Relaxed structures from a DFT study of interstitial H near the interface of amorphous HfO2 on amorphous InGaZnO4

They can include metastable forms and reference structures, such as a clean host or a free molecule. Learned potentials proposed many of the starting structures, and made any amorphous part.

A periodic cell (Ga20HHf40In20O160Zn20, charge +1), relaxed in r2SCAN:
261
Lattice="11 0 0 0 11 0 0 0 26.3517" pbc="T T T"
O 7.817 1.042 0.035
O 6.037 8.375 0.111
In 1.689 9.27 0.228
O 5.164 0.035 0.429
O 4.337 5.706 0.461
H 9.943 4.869 0.555
O 3.397 8.232 0.678
In 9.444 2.224 0.832
Ga 1.26 4.166 0.831
Zn 5.273 1.98 0.949
O 9.949 5.753 0.956
O 0.083 7.957 1.104
O 7.619 9.789 1.506
Zn 6.969 7.574 1.641
O 7.093 5.47 1.761
In 4.801 9.529 1.795
O 0.722 10.292 1.813
In 1.947 0.973 1.88
O 1.703 5.512 1.928
In 9.67 9.609 1.888
Zn 7.263 0.593 2.067
O 3.761 2.035 2.22
O 1.039 2.866 2.178
O 6.681 2.449 2.287
In 3.587 6.539 2.26
Ga 0.563 6.858 2.501
O 8.709 7.577 2.501
O 9.262 0.911 2.616
Ga 8.789 5.615 2.593
O 9.265 3.732 2.676
Zn 6.064 4.17 2.844
O 5.321 7.734 2.799
O 3.19 10.386 2.852
O 1.93 7.858 3.141
Zn 3.01 3.399 3.286
O 5.879 10.811 3.386
O 4.404 4.815 3.488
Ga 1.562 9.628 3.624
O 10.451 6.009 3.717
Zn 4.257 0.807 3.755
Zn 8.143 2.492 3.807
In 0.115 3.942 3.818
O 10.381 9.377 3.95
O 1.251 0.62 4.092
O 7.774 5.981 4.477
In 10.213 0.476 4.601
In 9.159 7.73 4.629
O 1.959 4.071 4.732
In 5.801 7.261 4.765
O 3.677 6.881 4.928
Ga 6.855 10.416 4.868
O 6.755 3.308 4.982
O 7.301 8.688 5.086
O 8.175 0.725 5.221
O 10.231 2.683 5.204
O 3.727 1.782 5.326
O 2.063 9.462 5.476
In 3.656 4.912 5.611
Ga 7.297 4.827 5.85
Zn 5.418 2.202 6.047
In 2.022 0.66 6.108
Ga 3.013 8.047 6.147
O 5.945 0.146 6.307
O 5.698 5.689 6.269
O 10.968 10.802 6.504
O 9.938 7.591 6.551
O 4.778 8.498 6.715
Zn 0.429 8.856 6.825
Ga 10.661 3.104 6.954
Ga 7.749 1.038 7.085
O 8.347 4.929 7.367
O 1.854 7.453 7.424
O 0.084 4.815 7.453
Ga 4.888 10.174 7.475
O 1.022 1.973 7.616
O 3.319 4.542 7.606
Ga 9.764 6.138 7.622
O 6.47 2.308 7.672
Zn 5.589 6.996 7.743
O 3.155 10.766 7.711
O 9.206 2.215 7.761
O 8.459 10.636 8.048
Zn 1.753 5.637 8.135
In 10.4 0.437 8.449
O 7.236 7.29 8.688
O 0.607 9.573 8.842
In 7.806 3.509 8.919
O 5.769 10.449 9.034
Zn 2.03 2.305 9.188
Ga 4.219 4.559 9.299
O 4.537 6.472 9.266
In 7.577 9.223 9.252
Ga 2.391 10.031 9.264
Zn 5.505 1.421 9.443
O 10.276 6.708 9.353
O 3.945 2.698 9.561
O 6.112 4.501 10.02
O 3.66 8.932 9.991
O 2.423 5.418 10.124
Ga 10.909 8.374 10.089
O 2.159 0.495 10.297
O 7.188 1.983 10.255
O 10.102 0.96 10.415
Ga 3.171 7.17 10.547
O 9.029 3.998 10.581
In 6.349 6.623 10.563
O 9.278 9.072 10.601
Ga 9.643 5.718 10.795
O 1.348 2.783 10.962
O 1.411 7.927 11.075
O 6.497 8.796 11.079
Ga 4.931 9.864 11.107
O 5.076 0.69 11.311
In 8.311 0.667 11.352
Zn 0.655 0.614 11.571
In 3.401 1.853 11.589
O 8.192 6.459 11.627
Zn 6.777 3.356 11.699
Ga 1.717 4.433 11.658
O 0.008 5.229 11.916
O 4.558 6.763 11.886
O 3.507 3.931 12.149
In 9.876 3.237 12.435
In 8.585 8.461 12.553
O 0.272 9.945 12.556
O 4.23 9.423 12.775
O 7.932 2.178 12.876
Ga 4.48 5.24 12.888
Ga 1.058 8.324 12.966
O 8.065 10.514 13.014
O 6.204 4.543 13.147
O 10.769 1.553 13.192
O 2.634 1.006 13.321
O 2.014 6.68 13.44
O 10.39 7.486 13.365
Zn 5.515 8.254 13.476
O 1.17 3.912 13.594
Zn 7.77 5.806 13.729
O 7.217 7.635 13.845
Zn 10.264 10.715 13.946
O 9.384 4.6 13.984
Hf 0.218 5.722 14.132
Zn 3.276 10.314 14.148
Hf 1.42 2.114 14.459
Hf 7.416 0.965 14.608
O 4.262 5.506 14.718
O 1.848 8.845 14.731
O 5.649 2.247 15.037
Hf 2.99 7.118 15.259
O 4.705 8.207 15.307
Hf 5.679 4.224 15.383
O 8.959 10.873 15.381
O 0.659 0.304 15.512
O 8.421 2.35 15.715
O 7.342 5.207 15.696
O 6.084 10.819 15.703
O 2.871 2.608 15.834
O 1.644 5.645 15.828
O 0.08 2.781 15.927
O 10.195 6.007 15.918
O 3.34 10.722 16.051
Hf 9.191 4.254 16.195
Hf 4.516 1.253 16.494
Hf 9.991 1.143 16.568
Hf 1.3 9.721 16.696
Hf 5.842 9.026 16.752
O 7.521 8.038 16.909
O 2.404 7.837 17.129
O 10.807 8.246 17.128
O 5.371 4.244 17.315
Hf 0.604 6.399 17.446
Hf 1.759 3.335 17.469
O 10.884 4.324 17.65
O 10.466 10.588 17.822
O 5.092 7.377 17.886
O 5.836 1.44 18.013
O 8.311 4.591 17.969
Hf 6.745 6.08 18.122
Hf 9.037 8.736 18.122
O 3.457 2.25 18.246
O 9.327 1.973 18.3
O 2.238 10.236 18.339
O 5.093 9.888 18.505
O 7.952 10.383 18.55
O 2.113 5.116 18.557
O 1.016 1.964 18.656
Hf 3.543 8.464 18.98
Hf 5.203 3.188 19.123
O 8.114 7.159 19.177
Hf 9.824 3.777 19.303
O 10.587 6.09 19.323
Hf 9.65 0.414 19.631
Hf 6.296 0.22 19.718
Hf 2.545 0.816 19.651
O 5.838 5.253 19.678
O 1.655 7.736 19.666
O 9.973 8.878 19.977
O 6.83 2.47 20.126
O 4.542 1.236 20.35
Hf 1.385 5.736 20.372
O 0.489 0.15 20.612
O 8.64 4.772 20.559
O 4.25 7.547 20.635
O 2.973 9.879 20.597
O 9.673 2.192 20.771
O 4.144 3.796 20.766
O 0.422 4.01 20.753
O 8.089 0.157 20.908
Hf 9.259 6.701 20.891
Hf 0.805 9.091 21.012
O 2.254 1.962 21.357
O 5.971 9.88 21.406
Hf 4.662 5.671 21.56
Hf 7.513 3.503 21.695
O 0.162 7.009 21.749
O 7.884 7.817 21.844
Hf 0.374 2.204 21.855
O 2.541 5.899 21.994
Hf 4.173 9.17 22.22
Hf 4.113 2.276 22.281
O 6.507 5.172 22.266
Hf 7.867 9.774 22.376
O 2.071 8.656 22.596
O 10.036 9.55 22.58
O 4.034 0.151 22.795
O 6.146 2.373 22.829
O 8.964 5.668 22.879
O 5.085 7.334 23.079
O 4.162 4.237 23.2
O 8.662 2.929 23.264
O 0.613 0.807 23.448
Hf 1.521 6.941 23.447
Hf 7.192 6.725 23.512
O 0.363 3.37 23.564
O 8.475 0.135 23.98
O 7.208 8.76 24.097
O 3.198 2.012 24.193
Hf 9.707 4.435 24.289
Hf 10.362 10.449 24.34
O 6.081 0.298 24.529
O 3.933 9.213 24.504
Hf 7.263 1.988 24.559
O 0.049 6.06 24.629
O 2.941 6.301 24.695
Hf 4.083 0.191 24.821
O 5.866 5.78 24.905
O 0.571 8.666 24.876
Hf 1.217 2.069 24.991
Hf 4.137 4.345 25.163
O 8.394 6.37 25.244
Hf 4.542 7.39 25.345
O 5.606 2.979 25.656
O 8.33 3.593 25.669
Hf 10.052 7.354 25.813
Hf 7.212 10.028 25.764
O 10.713 0.964 25.882
O 9.255 9.302 25.867
O 2.478 3.494 26.041
O 2.334 0.351 26.091
O 10.857 3.576 26.122
Zn 7.06 5 26.249

A periodic cell (Ga20HHf40In20O160Zn20, charge +1), relaxed in r2SCAN:
261
Lattice="11 0 0 0 11 0 0 0 26.3517" pbc="T T T"
O 7.914 1.234 0.037
O 6.041 8.411 0.13
Zn 6.24 4.855 0.227
In 1.721 9.299 0.248
O 5.196 0.086 0.458
O 4.358 5.607 0.487
Ga 0.782 4.323 0.701
O 3.429 8.225 0.66
O 10.316 5.567 0.856
Zn 5.207 2.003 1.038
In 9.65 2.058 0.992
O 0.199 7.934 1.136
O 7.654 9.857 1.476
Zn 6.973 7.502 1.595
O 7.139 5.411 1.796
In 4.848 9.55 1.806
In 1.877 1.018 1.926
O 0.673 2.792 1.943
In 9.69 9.525 1.875
O 0.741 10.271 1.858
O 1.802 5.329 1.974
Zn 7.266 0.628 2.091
O 3.62 2.15 2.201
Ga 8.972 5.497 2.24
In 3.627 6.583 2.245
O 8.76 7.46 2.313
O 6.573 2.406 2.402
Ga 0.651 6.755 2.491
O 9.259 0.816 2.7
O 9.209 3.647 2.671
O 5.351 7.736 2.795
O 3.204 10.429 2.818
Zn 2.95 3.779 2.904
Zn 6.224 4.17 3.101
O 1.99 7.808 3.132
O 5.842 10.834 3.395
O 4.489 4.868 3.498
O 10.437 5.923 3.631
Ga 1.623 9.6 3.588
Zn 4.233 0.919 3.718
In 0.087 3.836 3.797
Zn 8.187 2.432 3.922
O 10.338 9.265 3.936
O 1.222 0.611 4.099
In 9.115 7.594 4.541
In 10.195 0.34 4.631
O 1.973 3.992 4.578
O 7.656 5.992 4.571
In 5.78 7.196 4.78
Ga 6.826 10.384 4.856
O 6.763 3.298 5.032
O 3.66 6.817 4.958
O 7.292 8.659 4.988
O 8.162 0.684 5.243
O 10.177 2.627 5.205
O 3.734 1.736 5.383
O 2.076 9.434 5.436
In 3.621 4.806 5.576
Ga 7.254 4.825 5.938
In 2.023 0.62 6.102
Zn 5.41 2.162 6.09
Ga 2.995 8.009 6.142
O 5.958 0.093 6.335
O 5.621 5.603 6.34
O 9.915 7.513 6.49
O 10.968 10.729 6.516
O 4.76 8.463 6.715
Zn 0.385 8.789 6.806
Ga 10.624 3.054 6.954
Ga 7.727 0.972 7.107
O 0.071 4.768 7.429
O 8.338 4.888 7.421
O 1.818 7.431 7.413
Ga 4.871 10.134 7.484
O 0.994 1.923 7.608
O 3.262 4.483 7.593
Ga 9.76 6.098 7.608
O 6.462 2.258 7.702
O 3.134 10.713 7.714
O 9.187 2.161 7.777
Zn 5.545 6.962 7.752
Zn 1.731 5.61 8.121
O 8.456 10.582 8.069
In 10.393 0.389 8.46
O 7.194 7.261 8.698
O 0.585 9.532 8.849
In 7.796 3.459 8.946
O 5.748 10.409 9.048
Zn 2.013 2.27 9.173
Ga 4.191 4.52 9.278
O 4.502 6.425 9.272
O 10.258 6.674 9.345
In 7.555 9.183 9.272
Ga 2.368 9.988 9.268
Zn 5.489 1.382 9.453
O 3.927 2.661 9.554
O 6.091 4.462 10.025
O 3.64 8.893 9.996
O 2.386 5.389 10.118
Ga 10.89 8.335 10.094
O 2.142 0.461 10.292
O 7.168 1.944 10.284
O 10.085 0.929 10.424
O 9.024 3.962 10.594
In 6.325 6.581 10.568
Ga 3.146 7.132 10.553
O 9.264 9.034 10.617
Ga 9.627 5.687 10.792
O 1.335 2.747 10.956
O 1.392 7.901 11.084
O 6.477 8.763 11.099
Ga 4.908 9.83 11.111
O 5.052 0.656 11.317
In 8.302 0.634 11.371
Zn 0.642 0.603 11.573
In 3.381 1.825 11.582
Ga 1.698 4.401 11.648
O 8.177 6.425 11.63
Zn 6.744 3.32 11.713
O 10.995 5.209 11.919
O 4.538 6.735 11.889
O 3.493 3.907 12.139
In 9.858 3.217 12.451
In 8.571 8.434 12.565
O 0.274 9.941 12.57
O 4.208 9.395 12.783
O 7.921 2.156 12.893
Ga 4.456 5.214 12.893
Ga 1.052 8.319 12.972
O 8.072 10.492 13.041
O 10.771 1.546 13.209
O 6.182 4.517 13.153
O 2.64 0.998 13.335
O 10.384 7.475 13.367
O 2.006 6.683 13.453
Zn 5.502 8.229 13.475
O 1.176 3.906 13.594
Zn 7.757 5.778 13.712
O 7.202 7.608 13.85
O 9.382 4.589 13.992
Zn 10.262 10.707 13.959
Hf 0.217 5.713 14.131
Zn 3.279 10.307 14.162
Hf 1.429 2.112 14.467
Hf 7.425 0.964 14.631
O 4.25 5.503 14.722
O 1.841 8.847 14.748
O 5.659 2.252 15.069
Hf 2.982 7.12 15.27
O 4.7 8.205 15.316
Hf 5.67 4.23 15.396
O 8.97 10.876 15.404
O 0.669 0.307 15.529
O 8.435 2.352 15.726
O 7.34 5.202 15.685
O 6.092 10.828 15.728
O 2.881 2.609 15.845
O 1.641 5.641 15.836
O 0.099 2.789 15.937
O 10.192 6.012 15.915
O 3.36 10.719 16.068
Hf 9.184 4.264 16.198
Hf 4.527 1.258 16.52
Hf 10.006 1.155 16.58
Hf 1.299 9.722 16.708
Hf 5.821 9.038 16.762
O 7.504 8.055 16.929
O 2.391 7.841 17.141
O 10.795 8.257 17.136
O 5.38 4.278 17.334
Hf 0.593 6.404 17.445
Hf 1.761 3.347 17.472
O 10.878 4.333 17.655
O 10.46 10.6 17.844
O 5.074 7.404 17.904
O 5.857 1.468 18.041
O 8.302 4.622 17.97
Hf 6.737 6.11 18.13
Hf 9.032 8.757 18.133
O 9.33 1.996 18.307
O 3.474 2.269 18.258
O 2.237 10.248 18.352
O 5.091 9.921 18.523
O 2.108 5.135 18.556
O 7.954 10.407 18.578
O 1.031 1.966 18.655
Hf 3.532 8.491 18.998
Hf 5.221 3.217 19.142
O 8.105 7.184 19.193
Hf 9.811 3.806 19.309
O 10.584 6.106 19.328
Hf 9.631 0.443 19.638
Hf 6.298 0.24 19.742
Hf 2.564 0.836 19.651
O 5.831 5.3 19.691
O 1.658 7.76 19.696
O 9.967 8.871 19.987
O 6.838 2.514 20.18
O 4.559 1.27 20.373
Hf 1.383 5.746 20.373
O 0.469 0.173 20.62
O 8.625 4.8 20.562
O 4.266 7.603 20.648
O 2.98 9.925 20.614
O 0.429 4.008 20.727
O 9.646 2.228 20.784
O 4.14 3.829 20.761
O 8.093 0.167 20.942
Hf 9.252 6.722 20.898
Hf 0.782 9.117 21.031
O 2.27 1.966 21.365
O 5.971 9.918 21.445
Hf 4.683 5.718 21.552
Hf 7.556 3.521 21.747
Hf 0.381 2.185 21.831
O 0.161 7.006 21.767
O 7.892 7.818 21.889
O 2.555 5.943 21.981
Hf 4.179 9.223 22.231
Hf 4.114 2.328 22.287
O 6.507 5.191 22.287
Hf 7.887 9.774 22.405
O 2.07 8.696 22.607
O 10.071 9.522 22.567
O 4.021 0.235 22.843
O 6.13 2.465 22.886
O 8.95 5.628 22.89
O 5.053 7.369 23.079
O 4.114 4.284 23.171
O 8.685 2.842 23.331
Hf 1.534 6.967 23.431
O 0.58 0.801 23.452
O 0.442 3.369 23.48
Hf 7.213 6.715 23.57
O 8.495 0.021 24.053
O 7.143 8.776 24.118
Hf 9.81 4.384 24.222
O 3.254 2.148 24.31
Hf 10.385 10.375 24.372
O 3.981 9.275 24.5
O 6.119 0.417 24.588
Hf 7.196 2.137 24.648
O 0.103 6.005 24.591
O 2.945 6.31 24.727
Hf 4.117 0.252 24.862
O 5.856 5.857 24.913
O 0.62 8.605 24.892
Hf 1.174 2.003 25.009
Hf 3.859 4.337 25.1
O 8.427 6.497 25.296
Hf 4.576 7.443 25.29
O 8.102 4.008 25.51
H 8.091 5.016 25.609
O 5.509 3.1 25.767
Hf 7.275 10.06 25.755
O 10.822 0.733 25.95
O 10.633 3.278 25.884
Hf 10.155 7.271 25.865
O 9.3 9.236 25.903
O 2.142 3.693 25.966
O 2.387 0.376 26.107

A periodic cell (Ga20HHf40In20O160Zn20, charge -1), relaxed in r2SCAN:
261
Lattice="11 0 0 0 11 0 0 0 26.3517" pbc="T T T"
O 6.052 8.408 0.094
In 1.711 9.344 0.26
O 4.337 5.763 0.43
O 5.169 0.118 0.452
O 3.439 8.308 0.649
In 9.594 2.034 0.841
Ga 0.798 4.322 0.751
Zn 5.148 2.044 1.018
O 10.329 5.584 0.974
O 0.182 7.99 1.135
H 8.673 3.409 1.287
O 7.629 9.806 1.501
Zn 6.96 7.472 1.575
O 7.164 5.411 1.665
In 4.842 9.596 1.812
O 0.708 10.342 1.833
In 1.824 1.098 1.943
In 9.673 9.555 1.895
Zn 7.255 0.64 1.993
O 1.828 5.395 1.969
O 0.609 2.893 2.061
O 3.581 2.2 2.23
In 3.642 6.64 2.213
Ga 8.95 5.504 2.34
O 8.747 7.453 2.34
O 6.501 2.389 2.442
Ga 0.673 6.819 2.488
O 9.222 0.835 2.688
O 5.368 7.789 2.785
O 3.196 10.482 2.802
Zn 2.904 3.848 2.899
Zn 6.153 4.231 2.878
O 2.029 7.893 3.086
O 4.485 4.929 3.443
O 5.832 10.88 3.388
O 9.05 4.039 3.495
Ga 1.625 9.655 3.586
Zn 4.217 0.967 3.712
Zn 8.013 2.453 3.848
O 10.569 6.115 3.759
O 10.347 9.328 3.946
In 0.08 3.971 3.966
O 1.239 0.586 4.092
In 10.192 0.426 4.604
O 2.022 4.088 4.62
O 7.593 6.146 4.597
In 9.142 7.651 4.552
In 5.795 7.317 4.791
Ga 6.846 10.477 4.83
O 3.689 6.88 4.953
O 7.328 8.768 5.016
O 6.635 3.33 5.067
O 8.157 0.799 5.24
O 10.504 2.509 5.317
O 3.706 1.708 5.416
O 2.056 9.443 5.46
In 3.702 4.862 5.556
Ga 7.248 4.861 5.854
In 1.985 0.647 6.109
Zn 5.37 2.208 6.108
Ga 3.005 8.038 6.152
O 5.975 0.142 6.34
O 5.625 5.645 6.351
O 9.914 7.562 6.529
O 10.952 10.753 6.516
O 4.772 8.505 6.728
Zn 0.4 8.821 6.775
Ga 10.685 3.051 7.033
Ga 7.726 1.032 7.099
O 8.338 4.918 7.364
O 1.844 7.454 7.439
O 0.084 4.786 7.472
Ga 4.879 10.186 7.47
O 3.295 4.496 7.589
Ga 9.759 6.116 7.597
O 1.011 1.893 7.723
O 6.445 2.281 7.732
Zn 5.562 6.988 7.744
O 3.139 10.742 7.723
O 9.189 2.202 7.798
Zn 1.764 5.621 8.095
O 8.442 10.638 8.082
In 10.394 0.403 8.459
O 7.212 7.279 8.695
In 7.796 3.51 8.912
O 0.607 9.565 8.863
O 5.743 10.423 9.057
Zn 2.07 2.261 9.225
In 7.564 9.204 9.25
Ga 4.213 4.543 9.263
O 4.516 6.454 9.269
O 10.262 6.693 9.343
Ga 2.391 10.007 9.27
Zn 5.523 1.404 9.452
O 3.963 2.684 9.59
O 6.108 4.496 10.014
O 3.652 8.905 10.012
O 2.421 5.387 10.129
Ga 10.905 8.349 10.077
O 2.211 0.456 10.343
O 7.196 1.986 10.274
O 10.106 0.945 10.432
Ga 3.163 7.141 10.545
O 9.031 3.984 10.581
In 6.341 6.605 10.56
O 9.277 9.054 10.6
Ga 9.649 5.702 10.787
O 1.358 2.745 10.993
O 1.401 7.895 11.073
O 6.498 8.773 11.088
Ga 4.934 9.847 11.101
In 8.307 0.648 11.347
O 5.115 0.671 11.337
Zn 0.673 0.616 11.566
In 3.441 1.832 11.613
O 8.196 6.44 11.624
Zn 6.788 3.346 11.697
Ga 1.729 4.408 11.657
O 0.019 5.212 11.907
O 4.558 6.749 11.887
O 3.515 3.908 12.172
In 9.891 3.215 12.422
In 8.586 8.449 12.546
O 0.294 9.939 12.547
O 4.243 9.413 12.781
O 7.952 2.164 12.876
Ga 4.487 5.229 12.888
Ga 1.071 8.317 12.957
O 8.047 10.496 13.006
O 6.208 4.526 13.136
O 10.799 1.55 13.202
O 2.677 1.002 13.347
O 2.028 6.682 13.438
O 10.4 7.482 13.357
Zn 5.53 8.249 13.481
O 1.194 3.916 13.595
Zn 7.782 5.784 13.703
O 7.228 7.617 13.84
Zn 10.307 10.706 13.945
O 9.407 4.588 13.967
Hf 0.234 5.717 14.124
Zn 3.304 10.305 14.165
Hf 1.452 2.119 14.46
Hf 7.433 0.953 14.597
O 4.281 5.513 14.718
O 1.866 8.847 14.727
O 5.667 2.244 15.044
Hf 3.003 7.126 15.261
O 4.721 8.214 15.316
Hf 5.688 4.221 15.388
O 8.986 10.861 15.353
O 0.7 0.305 15.498
O 8.446 2.341 15.682
O 7.362 5.183 15.653
O 6.109 10.82 15.712
O 2.901 2.616 15.839
O 1.662 5.648 15.819
O 0.104 2.785 15.911
O 10.209 6 15.903
O 3.372 10.725 16.064
Hf 9.207 4.246 16.175
Hf 10.017 1.142 16.537
Hf 4.544 1.258 16.515
Hf 1.32 9.725 16.707
Hf 5.859 9.03 16.769
O 7.526 8.02 16.895
O 2.417 7.842 17.126
O 10.82 8.241 17.107
O 5.398 4.256 17.321
Hf 0.617 6.399 17.442
Hf 1.785 3.339 17.472
O 10.904 4.323 17.635
O 10.499 10.582 17.777
O 8.317 4.59 17.933
O 5.105 7.391 17.897
O 5.871 1.459 18.025
Hf 6.752 6.082 18.132
Hf 9.047 8.723 18.105
O 9.33 1.953 18.243
O 3.487 2.267 18.257
O 2.259 10.246 18.344
O 2.128 5.128 18.547
O 5.114 9.908 18.513
O 7.958 10.368 18.51
O 1.041 1.953 18.626
Hf 3.556 8.482 19.006
Hf 5.23 3.205 19.154
O 8.127 7.162 19.173
Hf 9.838 3.743 19.27
O 10.599 6.124 19.295
Hf 9.689 0.381 19.596
Hf 6.322 0.235 19.728
Hf 2.575 0.827 19.675
O 5.853 5.271 19.683
O 1.673 7.752 19.67
O 9.981 8.942 19.939
O 6.866 2.507 20.151
O 4.579 1.266 20.359
Hf 1.389 5.742 20.372
O 8.648 4.753 20.502
O 0.532 0.138 20.584
O 4.268 7.574 20.644
O 3.016 9.911 20.6
O 9.743 2.151 20.657
O 0.419 4.016 20.699
O 4.167 3.821 20.785
O 8.123 0.138 20.879
Hf 9.263 6.658 20.891
Hf 0.799 9.102 21.019
O 2.273 1.979 21.367
O 5.991 9.905 21.42
Hf 4.668 5.711 21.604
Hf 7.553 3.546 21.724
O 0.161 6.999 21.729
O 7.907 7.788 21.832
Hf 0.368 2.195 21.851
O 2.544 5.923 21.985
Hf 4.126 2.335 22.321
O 6.512 5.193 22.276
Hf 4.185 9.221 22.254
Hf 7.906 9.73 22.345
O 10.104 9.506 22.54
O 2.078 8.678 22.585
O 4.028 0.226 22.823
O 6.19 2.405 22.849
O 8.954 5.609 22.824
O 8.88 2.761 23.061
O 5.079 7.373 23.077
O 4.156 4.276 23.221
O 0.613 0.793 23.432
O 0.502 3.396 23.454
Hf 1.515 6.963 23.456
Hf 7.24 6.699 23.575
O 8.544 0.081 23.932
O 7.242 8.754 24.067
Hf 9.742 4.362 24.23
O 3.262 2.119 24.285
Hf 10.428 10.369 24.34
Hf 7.423 1.881 24.436
O 6.117 0.275 24.519
O 3.962 9.269 24.483
O 0.073 6.015 24.597
O 2.933 6.346 24.689
Hf 4.124 0.238 24.864
O 5.878 5.851 24.9
O 0.624 8.613 24.887
Hf 1.222 2.075 24.978
O 8.078 3.689 25.178
Hf 3.97 4.362 25.208
O 8.46 6.425 25.257
Hf 4.569 7.42 25.32
O 5.484 3.134 25.831
O 10.753 3.368 25.825
Hf 7.274 9.997 25.757
O 10.79 0.798 25.882
Hf 10.135 7.244 25.888
O 9.301 9.242 25.866
O 2.369 0.401 26.099
O 2.245 3.661 26.071
Zn 6.852 4.741 26.229
O 7.866 1.01 26.305
